Relaxed point defects in Ba6SbV3O16 (R3m)

Each is one defect in a periodic cell, named by the atoms that it adds and removes. Nearby atoms may have rearranged, and its site needn't be the most stable one. Unless it was free, the lattice is the bulk crystal's, which may come from another functional.

One O vacancy (Ba18O47Sb3V9), relaxed in r2SCAN:
77
Lattice="0 10.1539 0 8.7935 -5.0769 0 -11.7247 -6.7693 -14.2441" pbc="T T T"
Ba -5.917 -6.758 -14.232
Ba -3.002 -1.652 -14.237
Ba -8.821 -1.648 -14.238
O -2.831 -8.571 -14.119
O -5.722 -3.42 -14.113
O -8.584 1.566 -14.128
V -8.758 -5.103 -12.68
V -2.896 -5.091 -12.677
V -5.828 -0.021 -12.653
O -8.766 -3.465 -12.158
O -1.382 -0.839 -12.15
O -4.316 -5.898 -12.144
O -2.901 -3.459 -12.14
O -7.246 -0.832 -12.121
O -5.837 1.611 -12.121
O -7.374 -5.899 -12.041
O -1.511 -5.893 -12.05
O -4.443 -0.82 -12.025
Ba -2.942 -8.45 -11.52
Ba -5.865 -3.4 -11.501
Ba -8.784 1.7 -11.508
Ba 0.021 -6.756 -9.914
Ba -2.929 -1.718 -9.912
Ba -5.853 3.378 -9.848
O -4.328 -4.254 -9.35
O -1.406 0.81 -9.427
O -2.966 -6.677 -9.261
O -7.421 -4.248 -9.286
O -0.03 -1.603 -9.286
O -7.276 0.799 -9.35
O -4.496 0.832 -9.256
O -1.543 -4.237 -9.231
O -5.898 -1.622 -9.225
V -2.953 -5.051 -8.694
V -5.898 0.007 -8.692
V -0.039 0.022 -8.744
O -0.274 -6.81 -7.42
O -3.032 -1.434 -7.418
O 2.568 -1.48 -7.343
Ba -2.776 1.602 -7.291
Ba 0.184 -3.297 -7.143
Ba -5.847 6.565 -7.143
O 2.758 -4.961 -6.99
O -0.218 0.126 -7.042
O -3.112 5.169 -6.993
Sb 3.178 -1.835 -5.551
Sb -2.99 -1.565 -5.561
Sb -0.139 3.372 -5.562
O -1.416 -2.41 -4.979
O 1.38 2.431 -4.982
O 1.522 -2.564 -4.86
O 2.985 -0.036 -4.858
O -3.194 0.189 -4.911
O 4.327 2.534 -4.939
O -1.761 2.672 -4.912
O -0.031 5.14 -4.939
Ba 0.231 -0.133 -4.389
Ba 2.815 -5.148 -4.332
Ba -2.927 5.213 -4.332
Ba 5.941 -3.43 -2.686
Ba 2.94 1.659 -2.722
Ba 0.032 6.78 -2.722
O 2.999 -3.337 -2.203
O -1.52 -0.879 -2.191
O 4.391 -0.929 -2.199
O 0 1.756 -2.197
O 5.894 1.758 -2.153
O 1.425 4.172 -2.155
O -1.375 4.199 -2.083
O 4.471 4.168 -2.081
O 1.574 -0.908 -2.038
V 3.008 -1.737 -1.574
V 0.027 3.359 -1.567
V 5.898 3.374 -1.562
O 6.012 -3.473 -0.1
O 3.083 1.587 -0.127
O 0.146 6.7 -0.125
